Relaxed structures from a DFT study of La on Ga's site in GaAl7N8 (Cm)

They can include metastable forms and reference structures, such as a clean host or a free molecule. Learned potentials proposed many of the starting structures, and made any amorphous part.

A periodic cell (Al56Ga7LaN64, charge +1, atomic moments summing to 0.8 μB), relaxed in r2SCAN:
128
Lattice="-10.0192 -6.2314 0.0014 10.0192 -6.2314 -0.0014 -0.0004 -6.2314 10.7936" pbc="T T T"
N -1.912 -9.355 0.016
Al -0.004 -9.285 0.03
Al -5.035 -6.231 0.002
N 3.109 -6.232 0.002
Al 5.024 -6.231 0.014
N 7.786 -6.232 0.019
Al -0.005 -3.182 0.032
N -1.912 -3.107 0.017
Al -2.588 -10.876 0.942
Al 2.54 -10.859 0.945
Al -7.475 -7.837 0.948
Al -2.522 -7.787 0.912
N 0.614 -7.785 0.927
Al 2.51 -7.775 0.908
N 5.56 -7.784 0.947
Al 7.43 -7.818 0.942
N -4.422 -7.749 0.922
N -4.422 -4.713 0.922
Al -2.523 -4.676 0.912
N 0.615 -4.68 0.928
Al 2.511 -4.689 0.908
N 5.561 -4.679 0.946
N 0.674 -10.703 1.041
N 0.675 -1.768 1.049
Al -5.035 -10.901 2.723
N -1.908 -10.901 2.709
Al -0.007 -10.875 2.75
N 3.13 -10.912 2.721
N -6.889 -7.783 2.723
Al -4.999 -7.785 2.717
N -1.906 -7.795 2.7
Al -0.002 -7.788 2.702
N 3.091 -7.789 2.709
Al 4.983 -7.793 2.722
N 8.112 -7.794 2.708
Al -5 -4.677 2.716
N -1.906 -4.668 2.7
Al -0.002 -4.676 2.703
N 3.092 -4.675 2.709
Al 10.011 -7.821 2.754
Al -2.501 -12.463 3.604
N 0.587 -12.463 3.601
Al 2.498 -12.463 3.6
Al 7.497 -9.351 3.6
Al -7.502 -9.345 3.605
N -4.418 -9.346 3.604
Al -2.521 -9.344 3.601
N 0.622 -9.331 3.582
Al 2.516 -9.35 3.603
N 5.601 -9.348 3.603
N -4.376 -6.231 3.57
Al -2.486 -6.231 3.599
N 0.585 -6.232 3.585
Al 2.485 -6.232 3.593
N 5.625 -6.231 3.558
N 0.623 -3.134 3.584
Ga -0.018 -15.554 5.38
N -1.903 -12.462 5.403
Al 0 -12.462 5.406
N 3.046 -12.463 5.4
Ga 4.999 -12.462 5.397
Ga -0.018 -9.37 5.378
N 3.115 -9.359 5.394
Al 5.017 -9.352 5.397
N 8.055 -9.35 5.403
N -6.904 -9.335 5.395
Al -5.002 -9.341 5.399
N -1.964 -9.343 5.404
N -1.898 -6.231 5.403
Al 0.007 -6.231 5.367
N 3.056 -6.231 5.392
Ga 5.01 -6.231 5.394
N 0.633 -7.78 6.242
N 0.632 -4.682 6.242
Al -2.501 -14.016 6.305
N 0.605 -13.987 6.328
Al 2.501 -14.023 6.301
Al -7.491 -10.89 6.278
N -4.386 -10.87 6.311
Al -2.5 -10.908 6.304
N 0.605 -10.936 6.328
Al 2.501 -10.902 6.301
N 5.62 -10.875 6.326
Al 7.505 -10.913 6.298
N -4.399 -7.818 6.327
Al -2.514 -7.78 6.299
Al 2.529 -7.804 6.277
N 5.633 -7.823 6.309
Al -0.005 -7.86 7.962
Al -0.005 -4.6 7.963
N -1.906 -14.02 8.107
Al -0.005 -14.011 8.104
N 3.088 -14.027 8.096
Al 4.979 -14.029 8.089
N -6.861 -10.862 8.065
Al -4.974 -10.88 8.085
N -1.905 -10.904 8.107
Al -0.004 -10.912 8.104
N 3.088 -10.899 8.096
Al 4.979 -10.896 8.09
N 8.132 -10.927 8.107
N -1.887 -7.766 8.109
N 3.157 -7.831 8.064
Al 5.045 -7.813 8.083
N 0.803 -6.229 8.488
Al -7.346 -12.462 8.882
Al -2.487 -15.585 9.005
N 0.58 -15.603 9.001
Al 2.497 -15.579 8.985
N -4.445 -12.462 8.994
Al -2.527 -12.462 8.996
N 0.618 -12.462 8.963
Al 2.52 -12.463 9.001
N 5.534 -12.463 8.972
Al 7.397 -12.462 8.962
N 5.644 -9.363 8.959
N -4.375 -9.331 8.961
Al -2.487 -9.339 9.005
N 0.58 -9.319 9.003
Al 2.498 -9.346 8.986
La 0.04 -6.239 10.591
N 3.048 -15.568 10.779
Ga 4.989 -15.582 10.785
N -7.005 -12.464 10.77
N -1.976 -12.463 10.793
Ga -0.023 -12.464 10.791
N 3.048 -9.359 10.78
Ga 4.99 -9.343 10.786

A periodic cell (Al28Ga3LaN32), relaxed in HSE06:
64
Lattice="-5.0094 -6.2314 -5.3961 5.0094 -6.2314 5.3961 -5.0098 -6.2314 5.3975" pbc="T T T"
Al -4.981 -7.857 -2.645
N -4.359 -9.4 -1.798
Al -2.468 -9.369 -1.789
Al -7.515 -9.348 -1.808
N -4.417 -6.23 -1.834
Al -2.511 -6.23 -1.802
Al -2.468 -3.092 -1.789
N -6.971 -12.462 0.004
Al -4.981 -12.462 0.012
Ga -5.025 -9.354 -0.016
N -1.883 -9.374 0.012
N -6.947 -9.317 -0.019
Al -4.983 -6.23 -0.024
N -1.954 -6.23 -0.002
N -1.883 -3.087 0.012
N -4.379 -7.782 0.845
Al -2.607 -10.878 0.925
Al -7.442 -10.848 0.948
Al -2.493 -7.8 0.889
N 0.633 -7.765 0.912
Al -2.493 -4.661 0.889
N 0.633 -4.695 0.912
N -4.482 -10.907 0.962
N 0.738 -10.63 1.067
N 0.738 -1.831 1.067
Al -4.978 -7.796 2.607
Al -5.01 -14.024 2.743
N -1.889 -14.023 2.687
Al -5.01 -10.9 2.743
N -1.889 -10.9 2.686
N -1.872 -7.827 2.671
Al 0.006 -7.798 2.677
Al 0.005 -4.663 2.676
N -1.872 -4.634 2.671
N -6.886 -14.024 2.752
N -6.886 -10.9 2.752
Al 0.029 -10.835 2.751
N -4.25 -6.23 3.252
Al -2.41 -6.23 3.518
N -4.411 -15.602 3.607
N -4.362 -12.462 3.562
Al -2.463 -12.462 3.59
N -4.411 -9.321 3.607
Al -2.505 -9.344 3.588
N 0.651 -9.292 3.598
N 0.507 -6.23 3.564
Al 2.39 -6.23 3.557
Al -4.977 -15.515 5.427
Ga -5.015 -12.462 5.384
N -1.875 -12.462 5.387
Al -4.977 -9.409 5.426
N -1.938 -9.374 5.377
Ga -0.015 -9.338 5.38
La -5.004 -6.23 5.381
N 2.699 -6.23 5.391
N 0.631 -10.91 6.241
Al -2.49 -14.002 6.29
Al -2.49 -10.922 6.29
Al -2.433 -7.844 6.344
Al 2.402 -7.814 6.321
N 0.528 -7.785 6.359
Al 0.032 -10.896 8.003
N -1.883 -13.996 8.095
N -1.883 -10.927 8.095

A periodic cell (Al28Ga3LaN32, charge +1, net moment 1 μB), relaxed in HSE06:
64
Lattice="-5.0094 -6.2314 -5.3961 5.0094 -6.2314 5.3961 -5.0098 -6.2314 5.3975" pbc="T T T"
Al -4.996 -7.834 -2.644
N -4.364 -9.381 -1.799
Al -2.478 -9.357 -1.773
N -4.417 -6.23 -1.817
Al -2.514 -6.23 -1.79
Al -2.478 -3.104 -1.773
N -6.989 -12.461 0.001
Al -4.989 -12.462 0.036
N -2.243 -12.462 0.012
Ga -5.026 -9.365 -0.016
N -1.888 -9.37 0.022
N -6.954 -9.324 0
Al 0.018 -9.289 0.042
Al -4.992 -6.23 -0.024
N -1.952 -6.23 0.008
Ga -0.006 -6.23 0.001
Al 0.018 -3.171 0.041
N -1.888 -3.09 0.021
Al -2.586 -10.883 0.94
N -4.375 -7.775 0.857
Al -2.484 -7.801 0.892
N 0.632 -7.776 0.922
Al -2.484 -4.66 0.892
N 0.632 -4.684 0.922
Al -7.458 -10.851 0.962
N -4.469 -10.909 0.969
N 0.7 -10.69 1.046
N 0.699 -1.77 1.045
Al -5.023 -7.882 2.575
N -1.898 -14.025 2.707
N -1.898 -10.898 2.707
N -1.864 -7.833 2.677
Al 0.017 -7.811 2.684
N -1.864 -4.628 2.677
Al 0.017 -4.649 2.684
N -6.89 -14.023 2.754
Al -5.01 -14.013 2.751
N -6.89 -10.9 2.754
Al -5.01 -10.91 2.751
Al 0.013 -10.858 2.752
N -4.199 -6.23 3.088
Al -2.288 -6.23 3.518
N -4.414 -15.607 3.62
Al -2.503 -15.575 3.602
N -4.367 -12.462 3.579
Al -2.471 -12.462 3.603
N -4.414 -9.316 3.62
Al -2.503 -9.348 3.602
N 0.646 -9.311 3.597
N 0.496 -6.23 3.587
Al 2.38 -6.23 3.576
La -4.963 -6.23 5.239
N -1.879 -12.462 5.401
N -1.944 -9.368 5.397
Ga -0.017 -9.326 5.38
Al -2.497 -13.999 6.295
Al -2.497 -10.924 6.295
N 0.634 -10.917 6.253
Al 2.424 -7.809 6.336
Al -2.449 -7.84 6.358
N 0.541 -7.783 6.365
Al -0.014 -10.81 7.971
N -1.892 -13.996 8.112
N -1.892 -10.927 8.112

A periodic cell (Al28Ga3LaN32, charge +2, net moment 2 μB), relaxed in HSE06:
64
Lattice="-5.0094 -6.2314 -5.3961 5.0094 -6.2314 5.3961 -5.0098 -6.2314 5.3975" pbc="T T T"
La -4.93 -6.237 -5.229
Al -5.004 -7.874 -2.599
N -4.414 -6.234 -1.866
Al -7.515 -9.361 -1.808
N -4.353 -9.405 -1.804
Al -2.465 -9.373 -1.799
Al -2.502 -6.234 -1.813
Al -2.467 -3.097 -1.8
N -7.034 -12.466 0.022
N -1.885 -9.361 0.004
N -6.931 -9.316 -0.026
Ga -5.006 -9.34 -0.011
Al -4.98 -6.235 -0.021
N -1.95 -6.234 -0.017
N -1.885 -3.108 0.003
N -4.463 -10.943 0.929
Al -7.401 -10.824 0.943
Al -2.598 -10.811 0.948
N -4.375 -7.772 0.873
Al -2.492 -7.784 0.893
N 0.64 -7.763 0.925
Al -2.492 -4.685 0.893
N 0.641 -4.705 0.925
N 0.727 -10.562 1.057
N 0.729 -1.915 1.061
Al -4.988 -7.796 2.638
N -6.885 -14.032 2.734
Al -5.002 -14.016 2.73
N -1.884 -14.03 2.677
N -6.885 -10.901 2.733
Al -5.002 -10.916 2.729
N -1.884 -10.903 2.678
N -1.881 -7.811 2.683
Al 0.004 -7.794 2.687
N -1.88 -4.659 2.683
Al 0.003 -4.676 2.687
Al 0.006 -10.826 2.794
N -4.33 -6.235 3.403
Al -2.46 -6.234 3.528
Al 2.426 -6.235 3.482
N -4.409 -15.59 3.593
N -4.362 -12.466 3.556
Al -2.47 -12.466 3.588
N -4.408 -9.342 3.592
Al -2.505 -9.339 3.588
N 0.656 -9.296 3.593
N 0.541 -6.235 3.606
Al -5.001 -15.459 5.38
Ga -5.015 -12.466 5.377
N -1.868 -12.466 5.373
Al -5.002 -9.476 5.378
N -1.922 -9.385 5.37
Ga 0.003 -9.361 5.385
Al -0.043 -6.235 5.397
N 2.716 -6.235 5.388
Al -2.48 -14.001 6.279
Al -2.479 -10.932 6.279
N 0.634 -10.929 6.269
Al -2.388 -7.877 6.34
Al 2.41 -7.89 6.344
N 0.545 -7.758 6.326
Al 0.022 -10.904 8.035
N -1.884 -14.01 8.084
N -1.884 -10.923 8.084

A periodic cell (Al28Ga3LaN32, charge -2), relaxed in HSE06:
64
Lattice="-5.0094 -6.2314 -5.3961 5.0094 -6.2314 5.3961 -5.0098 -6.2314 5.3975" pbc="T T T"
Al -5.014 -7.87 -2.612
Al -2.608 -6.231 -2.023
Al -7.511 -9.391 -1.76
N -4.381 -9.416 -1.758
Al -2.485 -9.386 -1.768
N -4.523 -6.231 -1.774
N -2.023 -6.231 -0.069
N -2.2 -12.462 0.041
N -6.983 -9.387 0.04
Ga -5.068 -9.393 0.028
N -1.919 -9.368 0.023
Al -0.013 -9.249 0.024
Ga -0.074 -6.231 -0.037
Al -0.013 -3.212 0.025
N -1.919 -3.093 0.023
La -9.824 -12.462 0.096
N -4.416 -7.796 0.869
Al -2.529 -7.789 0.857
N 0.608 -7.738 0.899
Al -2.529 -4.672 0.857
N 0.608 -4.724 0.899
N -4.437 -10.931 0.975
Al -2.562 -10.889 0.952
Al -7.531 -11.046 1.073
N 0.661 -10.504 1.117
N 0.661 -1.958 1.117
Al -4.995 -7.793 2.64
N -1.865 -7.83 2.631
N -1.865 -4.632 2.632
N -1.918 -14.044 2.745
N -1.918 -10.881 2.745
Al 0.015 -7.791 2.673
Al 0.015 -4.671 2.673
N -6.823 -14.104 2.819
Al -4.982 -14.038 2.754
Al -4.982 -10.887 2.754
N -6.823 -10.82 2.819
Al -0.005 -10.823 2.785
N -4.247 -6.231 3.239
Al -2.4 -6.231 3.462
N -4.396 -15.619 3.626
N -4.357 -12.462 3.57
Al -2.464 -12.462 3.632
N -4.397 -9.305 3.626
Al -2.502 -9.302 3.636
N 0.629 -9.277 3.638
Al 2.524 -9.307 3.628
N 0.583 -6.231 3.554
Al 2.461 -6.231 3.603
N -1.852 -6.231 5.239
N -1.908 -12.462 5.436
Al -0.013 -12.462 5.417
N -1.974 -9.306 5.436
Ga -0.058 -9.3 5.425
Al 0.04 -6.231 5.382
Al -2.515 -14.036 6.305
Al -2.515 -10.889 6.305
N 0.593 -10.897 6.266
Al 2.448 -7.804 6.348
N 0.572 -7.762 6.371
Al -2.522 -7.648 6.469
Al 0.014 -10.9 8.036
N -1.895 -13.997 8.107
N -1.895 -10.928 8.107

A periodic cell (Al28Ga3LaN32, charge -4, net moment 2 μB), relaxed in HSE06:
64
Lattice="-5.0094 -6.2314 -5.3961 5.0094 -6.2314 5.3961 -5.0098 -6.2314 5.3975" pbc="T T T"
Al -5.028 -7.887 -2.601
Al -2.601 -6.23 -2.076
N -4.367 -9.431 -1.753
Al -2.48 -9.355 -1.8
N -4.504 -6.231 -1.792
Al -2.478 -3.106 -1.799
Al -7.536 -9.463 -1.732
N -2.013 -6.231 -0.09
Ga -0.07 -6.23 -0.052
La -9.81 -12.469 0.009
N -2.313 -12.462 0.018
N -6.955 -9.364 0.039
Ga -5.049 -9.418 0.025
N -1.904 -9.334 0.001
Al -0.004 -9.265 0.029
Al -4.999 -6.23 0.014
Al -0.005 -3.194 0.028
N -1.905 -3.127 0.002
N -4.404 -7.807 0.836
Al -7.533 -11.103 0.922
Al -2.521 -7.767 0.872
N 0.617 -7.733 0.876
Al -2.521 -4.695 0.872
N 0.616 -4.727 0.875
N -4.341 -10.871 1.011
Al -2.491 -10.855 0.964
N 0.615 -10.493 1.156
N 0.614 -1.969 1.156
Al -4.992 -7.805 2.609
N -1.854 -7.795 2.636
N -1.855 -4.665 2.636
N -6.834 -14.082 2.747
Al -4.988 -14.032 2.732
Al -4.987 -10.892 2.732
N -6.833 -10.841 2.748
Al 0.021 -7.779 2.665
Al 0.02 -4.681 2.665
N -1.918 -14.065 2.779
N -1.917 -10.859 2.778
Al -0.017 -10.806 2.796
N -4.308 -6.231 3.129
N 0.667 -6.23 3.477
N -4.421 -15.61 3.618
N -4.355 -12.462 3.56
Al -2.464 -12.462 3.624
N -4.419 -9.315 3.618
N 0.643 -9.26 3.642
Al 2.511 -6.23 3.553
Al -2.526 -9.23 3.663
Al -2.455 -6.231 3.67
N -1.472 -6.231 5.306
N -1.894 -12.461 5.429
N -1.946 -9.327 5.435
Ga -0.04 -9.274 5.42
Al 0.342 -6.231 5.391
N 0.606 -10.885 6.232
Al -2.512 -14.041 6.292
Al -2.513 -10.881 6.292
Al -2.527 -7.588 6.317
N 0.669 -7.822 6.407
Al 2.519 -7.837 6.361
Al 0.017 -10.888 8.004
N -1.885 -14.022 8.081
N -1.885 -10.901 8.081

A periodic cell (Al28Ga3LaN32, charge -3, net moment 1 μB), relaxed in HSE06:
64
Lattice="-5.0094 -6.2314 -5.3961 5.0094 -6.2314 5.3961 -5.0098 -6.2314 5.3975" pbc="T T T"
Al -5.039 -7.875 -2.596
Al -2.617 -6.231 -2.039
Al -2.493 -9.374 -1.774
N -4.527 -6.231 -1.768
Al -7.527 -9.412 -1.749
N -4.384 -9.42 -1.74
N -2.034 -6.231 -0.071
La -9.694 -12.462 0.027
N -2.181 -12.462 0.034
N -6.98 -9.386 0.043
Ga -5.066 -9.414 0.037
N -1.93 -9.351 0.019
Al -0.03 -9.266 0.041
Ga -0.086 -6.231 -0.038
Al -0.03 -3.195 0.041
N -1.929 -3.11 0.019
Al -2.521 -10.895 0.946
N -4.427 -7.808 0.861
Al -2.541 -7.785 0.865
N 0.604 -7.731 0.889
Al -2.541 -4.676 0.865
N 0.603 -4.73 0.889
Al -7.563 -11.04 1.038
N -4.404 -10.928 0.988
N 0.637 -10.464 1.177
N 0.639 -1.998 1.177
Al -5.006 -7.798 2.634
N -1.857 -7.828 2.631
N -1.857 -4.633 2.631
Al 0.022 -7.796 2.671
Al 0.022 -4.665 2.671
N -6.827 -14.094 2.799
Al -4.984 -14.037 2.751
N -1.934 -14.049 2.765
Al -4.984 -10.888 2.751
N -1.935 -10.876 2.765
N -6.827 -10.83 2.799
Al -0.03 -10.818 2.801
N -4.231 -6.231 3.146
Al -2.398 -6.231 3.488
N 0.603 -6.231 3.543
N -4.411 -15.622 3.632
N -4.368 -12.462 3.573
Al -2.478 -12.462 3.637
N -4.41 -9.303 3.632
Al -2.518 -9.281 3.647
Al 2.516 -9.319 3.622
Al 2.478 -6.231 3.61
N 0.626 -9.273 3.656
N -1.773 -6.232 5.248
N -1.911 -12.462 5.438
Al -0.013 -12.462 5.425
N -1.971 -9.307 5.439
Ga -0.056 -9.279 5.433
Al 0.082 -6.231 5.386
Al -2.525 -14.041 6.302
Al -2.525 -10.884 6.302
N 0.582 -10.885 6.257
Al 2.489 -7.798 6.342
N 0.606 -7.765 6.385
Al -2.553 -7.653 6.434
Al 0.003 -10.895 8.03
N -1.903 -14.005 8.098
N -1.903 -10.919 8.098

A periodic cell (Al28Ga3LaN32, charge -1, net moment 1 μB), relaxed in HSE06:
64
Lattice="-5.0094 -6.2314 -5.3961 5.0094 -6.2314 5.3961 -5.0098 -6.2314 5.3975" pbc="T T T"
Al -4.965 -7.84 -2.639
N -4.351 -9.387 -1.785
Al -2.465 -9.363 -1.787
Al -7.505 -9.347 -1.818
N -4.406 -6.227 -1.798
Al -2.503 -6.232 -1.792
Al -2.469 -3.092 -1.793
N -6.935 -12.452 0.002
N -1.88 -9.371 0.017
N -6.934 -9.31 -0.036
Ga -5.014 -9.335 0.005
Al -4.988 -6.239 0.011
N -1.955 -6.24 0.006
N -1.928 -3.125 0.013
N -4.478 -10.913 0.943
Al -2.605 -10.88 0.921
Al -7.419 -10.842 0.945
N -4.394 -7.779 0.909
Al -2.506 -7.8 0.909
N 0.626 -7.74 0.891
Al -2.5 -4.675 0.895
N 0.616 -4.623 0.874
N 0.789 -10.583 1.095
N 0.768 -1.782 1.101
Al 0.015 -4.633 2.648
Al -4.999 -14.027 2.742
N -1.877 -14.023 2.676
Al -4.991 -10.933 2.724
N -1.846 -10.921 2.667
Al -4.992 -7.812 2.744
N -1.855 -7.828 2.677
Al 0.018 -7.793 2.662
N -1.858 -4.629 2.669
N -6.87 -14.021 2.757
N -6.868 -10.909 2.755
Al 0.061 -10.839 2.752
N -4.216 -6.191 3.246
N -4.337 -9.42 3.546
Al -2.393 -6.224 3.526
N 0.509 -6.214 3.53
Al 2.391 -6.243 3.537
N -4.404 -15.598 3.609
N -4.347 -12.48 3.558
Al -2.451 -12.463 3.58
Al -2.473 -9.368 3.573
N 0.647 -9.284 3.602
Al -4.998 -9.267 5.341
Al -4.966 -15.508 5.433
N -1.882 -12.45 5.382
Ga -5.013 -12.42 5.38
N -1.926 -9.361 5.373
Ga -0.008 -9.337 5.382
Al 0.068 -6.231 5.386
N 2.654 -6.231 5.376
N 0.62 -10.909 6.247
Al -2.497 -14.001 6.272
Al -2.509 -10.898 6.277
Al -2.424 -7.822 6.341
Al 2.416 -7.828 6.299
N 0.536 -7.787 6.359
Al 0.035 -10.888 8.003
N -1.923 -14.007 8.059
N -1.885 -10.923 8.09
La -0.027 -12.43 10.756

A periodic cell (Al28Ga3LaN32), relaxed in DD-RSH-CAM:
64
Lattice="-5.0094 -6.2314 -5.3961 5.0094 -6.2314 5.3961 -5.0098 -6.2314 5.3975" pbc="T T T"
Al -4.98 -7.859 -2.646
N -4.359 -9.4 -1.8
Al -2.469 -9.369 -1.789
Al -7.514 -9.348 -1.808
N -4.415 -6.23 -1.834
Al -2.51 -6.23 -1.802
Al -2.469 -3.092 -1.789
N -6.971 -12.462 0.005
Al -4.98 -12.462 0.013
Ga -5.023 -9.354 -0.015
N -1.885 -9.373 0.012
N -6.948 -9.317 -0.019
Al -4.984 -6.23 -0.023
N -1.955 -6.23 -0.003
N -1.884 -3.088 0.012
N -4.379 -7.78 0.847
Al -2.608 -10.879 0.925
Al -7.445 -10.846 0.948
Al -2.494 -7.798 0.889
N 0.633 -7.767 0.913
Al -2.494 -4.662 0.889
N 0.633 -4.694 0.913
N -4.48 -10.908 0.963
N 0.737 -10.628 1.067
N 0.737 -1.832 1.067
Al -4.977 -7.795 2.606
Al -5.01 -14.023 2.741
N -1.888 -14.024 2.687
Al -5.01 -10.9 2.741
N -1.888 -10.9 2.687
N -1.871 -7.826 2.671
Al 0.006 -7.797 2.677
Al 0.005 -4.664 2.677
N -1.871 -4.635 2.671
N -6.885 -14.024 2.751
N -6.885 -10.899 2.751
Al 0.03 -10.834 2.75
N -4.251 -6.23 3.251
Al -2.412 -6.23 3.517
N -4.411 -15.602 3.606
N -4.363 -12.462 3.56
Al -2.464 -12.462 3.589
N -4.411 -9.322 3.606
Al -2.505 -9.344 3.588
N 0.651 -9.292 3.596
N 0.508 -6.23 3.564
Al 2.39 -6.23 3.558
Al -4.976 -15.514 5.428
Ga -5.012 -12.462 5.385
N -1.877 -12.462 5.387
Al -4.977 -9.41 5.428
N -1.938 -9.374 5.378
Ga -0.013 -9.339 5.381
La -5.002 -6.231 5.382
N 2.699 -6.23 5.391
N 0.631 -10.912 6.243
Al -2.491 -14.003 6.29
Al -2.491 -10.921 6.29
Al -2.435 -7.846 6.344
Al 2.402 -7.812 6.321
N 0.53 -7.784 6.359
Al 0.032 -10.897 8.002
N -1.884 -13.997 8.095
N -1.884 -10.927 8.095

A periodic cell (Al28Ga3LaN32, charge -1, net moment 1 μB), relaxed in DD-RSH-CAM:
64
Lattice="-5.0094 -6.2314 -5.3961 5.0094 -6.2314 5.3961 -5.0098 -6.2314 5.3975" pbc="T T T"
Al -4.963 -7.841 -2.639
N -4.352 -9.387 -1.787
Al -2.465 -9.362 -1.788
Al -7.504 -9.348 -1.817
N -4.404 -6.226 -1.798
Al -2.502 -6.231 -1.792
Al -2.469 -3.091 -1.793
N -6.936 -12.452 0.002
N -1.88 -9.371 0.016
N -6.934 -9.31 -0.034
Ga -5.012 -9.336 0.005
Al -4.988 -6.239 0.011
N -1.955 -6.239 0.005
N -1.93 -3.125 0.014
N -4.476 -10.916 0.943
Al -2.606 -10.881 0.922
Al -7.422 -10.84 0.946
N -4.392 -7.777 0.908
Al -2.506 -7.798 0.909
N 0.626 -7.742 0.894
Al -2.501 -4.675 0.895
N 0.618 -4.624 0.877
N 0.79 -10.581 1.096
N 0.767 -1.783 1.103
Al 0.014 -4.633 2.649
Al -5 -14.027 2.741
N -1.877 -14.023 2.677
Al -4.99 -10.933 2.722
N -1.846 -10.921 2.667
Al -4.989 -7.813 2.741
N -1.855 -7.826 2.676
Al 0.017 -7.792 2.663
N -1.859 -4.63 2.669
N -6.869 -14.022 2.755
N -6.867 -10.908 2.754
Al 0.062 -10.837 2.751
N -4.218 -6.19 3.245
N -4.334 -9.422 3.545
Al -2.396 -6.223 3.525
N 0.509 -6.215 3.531
Al 2.388 -6.243 3.537
N -4.403 -15.597 3.608
N -4.347 -12.481 3.556
Al -2.451 -12.463 3.579
Al -2.473 -9.368 3.573
N 0.647 -9.284 3.6
Al -4.996 -9.27 5.342
Al -4.964 -15.507 5.436
N -1.883 -12.451 5.382
Ga -5.01 -12.421 5.38
N -1.927 -9.361 5.374
Ga -0.006 -9.337 5.383
Al 0.066 -6.231 5.387
N 2.654 -6.231 5.376
N 0.62 -10.911 6.248
Al -2.497 -14.002 6.273
Al -2.509 -10.898 6.277
Al -2.427 -7.823 6.342
Al 2.414 -7.827 6.3
N 0.537 -7.785 6.36
Al 0.036 -10.888 8.001
N -1.924 -14.006 8.06
N -1.885 -10.922 8.091
La -0.031 -12.428 10.753

A periodic cell (Al28Ga3LaN32, charge -2), relaxed in DD-RSH-CAM:
64
Lattice="-5.0094 -6.2314 -5.3961 5.0094 -6.2314 5.3961 -5.0098 -6.2314 5.3975" pbc="T T T"
Al -5.013 -7.87 -2.614
Al -2.607 -6.231 -2.02
Al -7.512 -9.388 -1.761
N -4.379 -9.415 -1.761
Al -2.483 -9.386 -1.767
N -4.522 -6.231 -1.773
N -2.02 -6.231 -0.063
N -2.206 -12.462 0.041
N -6.982 -9.381 0.037
Ga -5.065 -9.39 0.027
N -1.92 -9.368 0.024
Al -0.012 -9.249 0.028
Ga -0.068 -6.231 -0.034
Al -0.012 -3.212 0.028
N -1.92 -3.094 0.024
La -9.827 -12.462 0.091
N -4.415 -7.793 0.872
Al -2.529 -7.788 0.859
N 0.609 -7.74 0.902
Al -2.529 -4.673 0.859
N 0.609 -4.722 0.902
N -4.439 -10.931 0.975
Al -2.566 -10.89 0.952
Al -7.532 -11.039 1.073
N 0.659 -10.504 1.115
N 0.659 -1.957 1.115
Al -4.993 -7.791 2.64
N -1.865 -7.829 2.634
N -1.865 -4.633 2.634
N -1.917 -14.043 2.743
N -1.918 -10.882 2.743
Al 0.015 -7.791 2.674
Al 0.015 -4.671 2.674
N -6.824 -14.104 2.818
Al -4.985 -14.037 2.752
Al -4.985 -10.887 2.752
N -6.824 -10.82 2.818
Al -0.004 -10.823 2.782
N -4.244 -6.231 3.24
Al -2.398 -6.231 3.462
N -4.397 -15.618 3.626
N -4.358 -12.462 3.567
Al -2.465 -12.462 3.63
N -4.397 -9.307 3.626
Al -2.503 -9.305 3.635
N 0.63 -9.278 3.635
Al 2.526 -9.307 3.629
N 0.582 -6.231 3.554
Al 2.458 -6.231 3.603
N -1.854 -6.231 5.24
N -1.909 -12.462 5.434
Al -0.013 -12.462 5.417
N -1.972 -9.312 5.433
Ga -0.055 -9.303 5.423
Al 0.039 -6.231 5.383
Al -2.516 -14.034 6.306
Al -2.516 -10.89 6.306
N 0.594 -10.9 6.268
Al 2.444 -7.803 6.348
N 0.571 -7.762 6.371
Al -2.523 -7.654 6.469
Al 0.016 -10.902 8.036
N -1.894 -13.996 8.108
N -1.894 -10.929 8.108

A periodic cell (Al28Ga3LaN32, charge +1, net moment 1 μB), relaxed in DD-RSH-CAM:
64
Lattice="-5.0094 -6.2314 -5.3961 5.0094 -6.2314 5.3961 -5.0098 -6.2314 5.3975" pbc="T T T"
Al -4.994 -7.838 -2.643
N -4.363 -9.383 -1.8
Al -2.478 -9.356 -1.773
Al -7.512 -9.343 -1.796
N -4.417 -6.23 -1.817
Al -2.513 -6.23 -1.791
Al -2.478 -3.104 -1.773
N -6.988 -12.461 0.004
Al -4.986 -12.462 0.036
N -2.25 -12.462 0.01
Ga -5.024 -9.363 -0.016
N -1.889 -9.369 0.022
N -6.953 -9.322 -0.002
Al 0.019 -9.287 0.042
Al -4.992 -6.23 -0.023
N -1.953 -6.23 0.008
Ga -0.004 -6.23 0.001
Al 0.019 -3.174 0.042
N -1.889 -3.092 0.022
Al -2.59 -10.883 0.939
N -4.376 -7.772 0.862
Al -2.485 -7.799 0.892
N 0.632 -7.777 0.923
Al -2.485 -4.661 0.892
N 0.632 -4.684 0.923
N -4.469 -10.91 0.969
Al -7.458 -10.847 0.961
N 0.702 -10.682 1.048
N 0.702 -1.778 1.048
Al -5.026 -7.886 2.576
Al -5.011 -14.011 2.748
N -1.897 -14.024 2.705
Al -5.011 -10.912 2.748
N -1.897 -10.899 2.705
N -1.863 -7.83 2.677
Al 0.018 -7.811 2.683
N -1.863 -4.63 2.677
Al 0.018 -4.65 2.683
N -6.89 -14.024 2.752
N -6.89 -10.9 2.752
Al 0.016 -10.854 2.753
N -4.199 -6.23 3.091
Al -2.281 -6.23 3.521
N -4.413 -15.605 3.619
N -4.367 -12.462 3.576
Al -2.472 -12.462 3.601
N -4.413 -9.318 3.619
Al -2.502 -9.348 3.601
N 0.647 -9.309 3.596
N 0.497 -6.23 3.585
Al 2.379 -6.23 3.576
La -4.966 -6.23 5.254
N -1.88 -12.462 5.399
N -1.944 -9.37 5.395
Ga -0.014 -9.329 5.381
Al -2.498 -13.999 6.293
Al -2.498 -10.924 6.293
N 0.633 -10.92 6.258
Al 2.42 -7.809 6.335
Al -2.449 -7.845 6.357
N 0.54 -7.782 6.365
Al -0.016 -10.806 7.972
N -1.893 -13.997 8.111
N -1.893 -10.926 8.111
